Relaxed structures from a DFT study of CH2CHCHN(CH2)CH2 adsorbed on Si-terminated NiSi2(111)

They can include metastable forms and reference structures, such as a clean host or a free molecule. Learned potentials proposed many of the starting structures, and made any amorphous part.

A slab (C5H8NNi36Si72), relaxed in rev-vdW-DF2 with the first 54 atoms held:
122
Lattice="11.5344 0 0 -5.7672 9.9891 0 0 0 27.5" pbc="T T F"
Si 0 2.22 6
Si 3.845 2.22 6
Si 7.69 2.22 6
Si -1.922 5.55 6
Si 1.922 5.55 6
Si 5.767 5.55 6
Si -3.845 8.879 6
Si 0 8.879 6
Si 3.845 8.879 6
Ni 1.922 1.11 6.785
Ni 5.767 1.11 6.785
Ni 9.612 1.11 6.785
Ni 0 4.44 6.785
Ni 3.845 4.44 6.785
Ni 7.69 4.44 6.785
Ni -1.922 7.769 6.785
Ni 1.922 7.769 6.785
Ni 5.767 7.769 6.785
Si 0 0 7.57
Si 3.845 0 7.57
Si 7.69 0 7.57
Si -1.922 3.33 7.57
Si 1.922 3.33 7.57
Si 5.767 3.33 7.57
Si -3.845 6.659 7.57
Si 0 6.659 7.57
Si 3.845 6.659 7.57
Si 1.922 1.11 9.139
Si 5.767 1.11 9.139
Si 9.612 1.11 9.139
Si 0 4.44 9.139
Si 3.845 4.44 9.139
Si 7.69 4.44 9.139
Si -1.922 7.769 9.139
Si 1.922 7.769 9.139
Si 5.767 7.769 9.139
Ni 0 0 9.924
Ni 3.845 0 9.924
Ni 7.69 0 9.924
Ni -1.922 3.33 9.924
Ni 1.922 3.33 9.924
Ni 5.767 3.33 9.924
Ni -3.845 6.659 9.924
Ni 0 6.659 9.924
Ni 3.845 6.659 9.924
Si 0 2.22 10.709
Si 3.845 2.22 10.709
Si 7.69 2.22 10.709
Si -1.922 5.55 10.709
Si 1.922 5.55 10.709
Si 5.767 5.55 10.709
Si -3.845 8.879 10.709
Si 0 8.879 10.709
Si 3.845 8.879 10.709
Si -1.891 3.31 12.28
Si 1.953 3.311 12.279
Si 5.793 3.313 12.282
Si -3.81 6.65 12.284
Si 0.038 6.644 12.27
Si 3.886 6.633 12.283
Si -5.736 9.97 12.281
Si -1.9 9.983 12.268
Si 1.947 9.957 12.271
Ni 7.712 2.172 13.042
Ni -1.871 5.547 13.049
Ni 0.03 2.199 13.059
Ni 3.877 2.21 13.065
Ni 1.969 5.529 13.055
Ni 5.809 5.531 13.075
Ni 3.877 8.848 13.054
Ni -3.805 8.871 13.058
Ni 0.008 8.863 13.053
Si 7.742 4.406 13.749
Si 9.651 1.075 13.844
Si 0.053 4.42 13.849
Si 1.941 7.753 13.813
Si 5.809 7.75 13.848
Si 1.961 1.097 13.867
Si 5.789 1.087 13.86
Si 3.89 4.427 13.884
Si -1.901 7.75 13.883
Si 7.738 2.147 15.429
Si 0.053 2.184 15.444
Si -1.844 5.528 15.448
Si -0.011 8.861 15.431
Si 3.888 2.211 15.472
Si 1.994 5.524 15.458
Si 5.855 5.506 15.527
Si 3.895 8.82 15.454
Si -3.799 8.864 15.466
Ni 7.809 4.36 15.978
Ni 9.668 1.043 16.146
Ni 5.84 7.73 16.124
Ni 1.901 7.766 16.076
Ni 1.968 1.101 16.171
Ni 5.79 1.083 16.166
Ni 0.087 4.41 16.152
Ni 3.929 4.43 16.183
Ni -1.915 7.728 16.206
Si -1.839 3.279 16.834
Si 2.009 3.326 16.918
Si 5.917 3.311 16.946
Si 0.034 6.64 16.885
Si 3.822 6.704 16.948
Si -5.713 9.935 16.901
Si -1.885 9.957 16.915
Si 1.945 9.959 16.869
Si 7.72 6.51 16.979
H 7.624 3.055 18.829
C 6.624 3.514 18.809
H -2.827 5.243 18.938
C 7.747 5.773 18.865
C 3.688 7.076 18.857
H 3.397 8.127 18.996
N 6.669 4.894 19.244
H 5.823 7.52 19.161
H 2.908 6.42 19.274
C 5.066 6.743 19.276
C 5.41 5.439 19.395
H 5.959 2.951 19.483
H 4.618 4.689 19.481
H -3.767 6.633 19.552

A slab (C5H8NNi36Si72), relaxed in rev-vdW-DF2 with the first 54 atoms held:
122
Lattice="11.5344 0 0 -5.7672 9.9891 0 0 0 27.5" pbc="T T F"
Si 0 2.22 6
Si 3.845 2.22 6
Si 7.69 2.22 6
Si -1.922 5.55 6
Si 1.922 5.55 6
Si 5.767 5.55 6
Si -3.845 8.879 6
Si 0 8.879 6
Si 3.845 8.879 6
Ni 1.922 1.11 6.785
Ni 5.767 1.11 6.785
Ni 9.612 1.11 6.785
Ni 0 4.44 6.785
Ni 3.845 4.44 6.785
Ni 7.69 4.44 6.785
Ni -1.922 7.769 6.785
Ni 1.922 7.769 6.785
Ni 5.767 7.769 6.785
Si 0 0 7.57
Si 3.845 0 7.57
Si 7.69 0 7.57
Si -1.922 3.33 7.57
Si 1.922 3.33 7.57
Si 5.767 3.33 7.57
Si -3.845 6.659 7.57
Si 0 6.659 7.57
Si 3.845 6.659 7.57
Si 1.922 1.11 9.139
Si 5.767 1.11 9.139
Si 9.612 1.11 9.139
Si 0 4.44 9.139
Si 3.845 4.44 9.139
Si 7.69 4.44 9.139
Si -1.922 7.769 9.139
Si 1.922 7.769 9.139
Si 5.767 7.769 9.139
Ni 0 0 9.924
Ni 3.845 0 9.924
Ni 7.69 0 9.924
Ni -1.922 3.33 9.924
Ni 1.922 3.33 9.924
Ni 5.767 3.33 9.924
Ni -3.845 6.659 9.924
Ni 0 6.659 9.924
Ni 3.845 6.659 9.924
Si 0 2.22 10.709
Si 3.845 2.22 10.709
Si 7.69 2.22 10.709
Si -1.922 5.55 10.709
Si 1.922 5.55 10.709
Si 5.767 5.55 10.709
Si -3.845 8.879 10.709
Si 0 8.879 10.709
Si 3.845 8.879 10.709
Si -1.886 3.319 12.27
Si 1.96 3.308 12.28
Si 5.803 3.317 12.284
Si -3.819 6.644 12.269
Si 0.027 6.632 12.27
Si 3.875 6.643 12.282
Si -5.738 9.971 12.282
Si -1.894 9.964 12.284
Si 1.957 9.969 12.282
Ni 0.036 2.209 13.05
Ni 7.742 2.218 13.047
Ni 1.949 5.522 13.05
Ni 0.027 8.834 13.047
Ni 3.883 2.197 13.067
Ni -1.901 5.536 13.061
Ni 5.806 5.534 13.057
Ni -3.812 8.853 13.057
Ni 3.876 8.861 13.063
Si 1.95 1.088 13.829
Si 5.819 1.079 13.751
Si 0.028 4.423 13.835
Si 3.877 4.426 13.829
Si 9.663 1.092 13.856
Si 7.721 4.424 13.871
Si -1.894 7.749 13.87
Si 1.963 7.733 13.856
Si 5.8 7.75 13.867
Si 7.775 2.195 15.447
Si -1.901 5.535 15.442
Si 0.063 8.815 15.447
Si 0.074 2.207 15.466
Si 3.921 2.175 15.492
Si 1.969 5.49 15.466
Si 5.813 5.529 15.463
Si -3.805 8.848 15.463
Si 3.897 8.848 15.456
Ni 5.88 1.043 15.98
Ni 1.978 1.079 16.099
Ni 0.018 4.428 16.107
Ni 3.898 4.405 16.099
Ni 9.694 1.081 16.159
Ni 7.721 4.409 16.182
Ni 1.987 7.711 16.159
Ni 5.81 7.744 16.175
Ni -1.881 7.754 16.181
Si 3.942 0.025 16.893
Si 5.792 3.23 16.895
Si -1.879 3.31 16.884
Si -3.797 6.63 16.91
Si 0.038 6.63 16.884
Si 3.894 6.59 16.906
Si -5.684 9.979 16.906
Si 1.978 9.956 16.877
Si 2.023 3.27 17.005
C 4.223 0.553 18.741
C 5.474 2.719 18.742
C 1.532 3.553 18.841
N 4.196 2.013 18.891
H 0.506 3.139 18.91
H 1.383 4.65 18.911
H 5.173 0.108 19.103
H 6.334 2.119 19.104
H 3.393 0.128 19.327
H 5.426 3.649 19.331
C 2.323 3.094 20.021
C 3.477 2.426 20.053
H 3.932 2.161 21.021
H 1.886 3.344 20.995

A slab (C5H8NNi36Si72), relaxed in rev-vdW-DF2 with the first 54 atoms held:
122
Lattice="11.5344 0 0 -5.7672 9.9891 0 0 0 27.5" pbc="T T F"
Si 0 2.22 6
Si 3.845 2.22 6
Si 7.69 2.22 6
Si -1.922 5.55 6
Si 1.922 5.55 6
Si 5.767 5.55 6
Si -3.845 8.879 6
Si 0 8.879 6
Si 3.845 8.879 6
Ni 1.922 1.11 6.785
Ni 5.767 1.11 6.785
Ni 9.612 1.11 6.785
Ni 0 4.44 6.785
Ni 3.845 4.44 6.785
Ni 7.69 4.44 6.785
Ni -1.922 7.769 6.785
Ni 1.922 7.769 6.785
Ni 5.767 7.769 6.785
Si 0 0 7.57
Si 3.845 0 7.57
Si 7.69 0 7.57
Si -1.922 3.33 7.57
Si 1.922 3.33 7.57
Si 5.767 3.33 7.57
Si -3.845 6.659 7.57
Si 0 6.659 7.57
Si 3.845 6.659 7.57
Si 1.922 1.11 9.139
Si 5.767 1.11 9.139
Si 9.612 1.11 9.139
Si 0 4.44 9.139
Si 3.845 4.44 9.139
Si 7.69 4.44 9.139
Si -1.922 7.769 9.139
Si 1.922 7.769 9.139
Si 5.767 7.769 9.139
Ni 0 0 9.924
Ni 3.845 0 9.924
Ni 7.69 0 9.924
Ni -1.922 3.33 9.924
Ni 1.922 3.33 9.924
Ni 5.767 3.33 9.924
Ni -3.845 6.659 9.924
Ni 0 6.659 9.924
Ni 3.845 6.659 9.924
Si 0 2.22 10.709
Si 3.845 2.22 10.709
Si 7.69 2.22 10.709
Si -1.922 5.55 10.709
Si 1.922 5.55 10.709
Si 5.767 5.55 10.709
Si -3.845 8.879 10.709
Si 0 8.879 10.709
Si 3.845 8.879 10.709
Si -1.885 3.316 12.276
Si 1.979 3.328 12.278
Si 5.799 3.315 12.264
Si 0.031 6.646 12.283
Si 3.869 6.631 12.276
Si 7.702 6.629 12.278
Si -5.73 9.96 12.281
Si -1.886 9.969 12.284
Si 1.948 9.963 12.284
Ni 0.066 2.213 13.032
Ni 7.714 2.212 13.036
Ni -1.902 5.529 13.04
Ni 3.904 2.212 13.058
Ni 1.958 5.538 13.082
Ni 5.776 5.513 13.085
Ni -3.815 8.839 13.054
Ni 3.88 8.835 13.05
Ni 0.034 8.863 13.069
Si 9.652 1.089 13.707
Si 1.983 1.085 13.773
Si 0.03 4.432 13.842
Si 5.817 1.089 13.874
Si 3.857 4.409 13.925
Si 7.713 4.421 13.86
Si -1.878 7.739 13.854
Si 5.798 7.732 13.858
Si 1.954 7.752 13.894
Si 0.134 2.213 15.426
Si 7.762 2.177 15.435
Si -1.892 5.532 15.425
Si -3.792 8.818 15.449
Si 3.947 2.183 15.466
Si 1.958 5.548 15.5
Si 5.765 5.484 15.478
Si 0.044 8.85 15.485
Si 3.889 8.848 15.468
Ni 9.749 1.105 15.919
Ni 2.051 1.048 16.022
Ni 0.025 4.439 16.132
Ni 5.883 1.073 16.188
Ni 7.714 4.4 16.167
Ni -1.88 7.723 16.162
Ni 5.798 7.708 16.16
Ni 1.973 7.787 16.21
Ni 3.825 4.373 16.262
Si -1.874 3.249 16.81
Si -5.684 9.983 16.803
Si 5.802 3.28 16.935
Si -3.805 6.618 16.885
Si 0.049 6.636 16.931
Si 3.871 6.626 16.937
Si -1.846 9.967 16.903
Si 7.897 0.075 16.991
Si 1.843 3.189 17.022
C 0.272 0.397 18.707
C 8.534 0.407 18.863
C 1.239 2.699 18.881
H 1.296 0.109 18.99
N 0.081 1.809 18.989
H 3.459 9.556 19.011
C 9.084 1.752 19.168
C -1.178 2.326 19.177
H 5.342 9.791 19.31
H 2.097 2.223 19.385
H 1.008 3.643 19.396
H 7.646 0.223 19.49
H 8.322 2.484 19.454
H -1.144 3.369 19.507

A slab (C5H8NNi36Si72), relaxed in rev-vdW-DF2 with the first 54 atoms held:
122
Lattice="11.5344 0 0 -5.7672 9.9891 0 0 0 27.5" pbc="T T F"
Si 0 2.22 6
Si 3.845 2.22 6
Si 7.69 2.22 6
Si -1.922 5.55 6
Si 1.922 5.55 6
Si 5.767 5.55 6
Si -3.845 8.879 6
Si 0 8.879 6
Si 3.845 8.879 6
Ni 1.922 1.11 6.785
Ni 5.767 1.11 6.785
Ni 9.612 1.11 6.785
Ni 0 4.44 6.785
Ni 3.845 4.44 6.785
Ni 7.69 4.44 6.785
Ni -1.922 7.769 6.785
Ni 1.922 7.769 6.785
Ni 5.767 7.769 6.785
Si 0 0 7.57
Si 3.845 0 7.57
Si 7.69 0 7.57
Si -1.922 3.33 7.57
Si 1.922 3.33 7.57
Si 5.767 3.33 7.57
Si -3.845 6.659 7.57
Si 0 6.659 7.57
Si 3.845 6.659 7.57
Si 1.922 1.11 9.139
Si 5.767 1.11 9.139
Si 9.612 1.11 9.139
Si 0 4.44 9.139
Si 3.845 4.44 9.139
Si 7.69 4.44 9.139
Si -1.922 7.769 9.139
Si 1.922 7.769 9.139
Si 5.767 7.769 9.139
Ni 0 0 9.924
Ni 3.845 0 9.924
Ni 7.69 0 9.924
Ni -1.922 3.33 9.924
Ni 1.922 3.33 9.924
Ni 5.767 3.33 9.924
Ni -3.845 6.659 9.924
Ni 0 6.659 9.924
Ni 3.845 6.659 9.924
Si 0 2.22 10.709
Si 3.845 2.22 10.709
Si 7.69 2.22 10.709
Si -1.922 5.55 10.709
Si 1.922 5.55 10.709
Si 5.767 5.55 10.709
Si -3.845 8.879 10.709
Si 0 8.879 10.709
Si 3.845 8.879 10.709
Si -1.896 3.328 12.269
Si 1.966 3.321 12.265
Si 5.803 3.315 12.28
Si -3.818 6.641 12.279
Si 0.028 6.623 12.278
Si 3.879 6.643 12.281
Si -5.737 9.976 12.281
Si -1.887 9.959 12.284
Si 1.948 9.965 12.287
Ni 0.038 2.232 13.022
Ni 7.735 2.215 13.05
Ni 0.031 8.82 13.044
Ni 3.879 2.203 13.05
Ni -1.902 5.53 13.085
Ni 1.965 5.523 13.07
Ni 5.801 5.525 13.064
Ni -3.814 8.858 13.057
Ni 3.876 8.863 13.059
Si 1.949 1.099 13.797
Si 5.812 1.073 13.759
Si 9.662 1.103 13.794
Si 0.033 4.437 13.864
Si 3.892 4.412 13.878
Si 7.713 4.418 13.899
Si 1.966 7.742 13.862
Si 5.802 7.741 13.861
Si -1.899 7.75 13.886
Si 0.062 2.241 15.393
Si 3.934 2.168 15.458
Si 7.736 2.18 15.469
Si -1.907 5.527 15.482
Si 2 5.505 15.459
Si 5.82 5.514 15.477
Si 0.054 8.793 15.473
Si -3.8 8.857 15.463
Si 3.899 8.859 15.461
Ni 5.854 0.995 15.984
Ni 1.95 1.108 16.058
Ni 9.71 1.116 16.051
Ni 3.932 4.375 16.185
Ni 7.701 4.383 16.218
Ni 0.043 4.45 16.172
Ni 2.001 7.717 16.165
Ni 5.813 7.743 16.164
Ni -1.899 7.753 16.204
Si 0.062 0.007 16.851
Si 3.895 0.062 16.924
Si -1.866 3.295 16.883
Si 1.962 3.308 16.878
Si -3.815 6.621 16.927
Si 3.908 6.605 16.905
Si 0.053 6.668 16.922
Si 2.015 9.98 16.901
Si 5.805 3.095 17.042
H 3.16 1.682 18.724
C 8.144 0.35 18.772
C 3.82 0.798 18.769
H 8.225 1.45 18.814
C 5.617 2.492 18.964
H 3.385 9.943 18.97
N 5.123 1.161 19.243
H 3.362 0.043 19.429
H 4.901 3.22 19.39
H 6.585 2.635 19.46
C 1.368 9.748 19.68
C 5.838 0.104 19.807
H 1.67 8.863 20.244
H -0.578 9.439 20.4
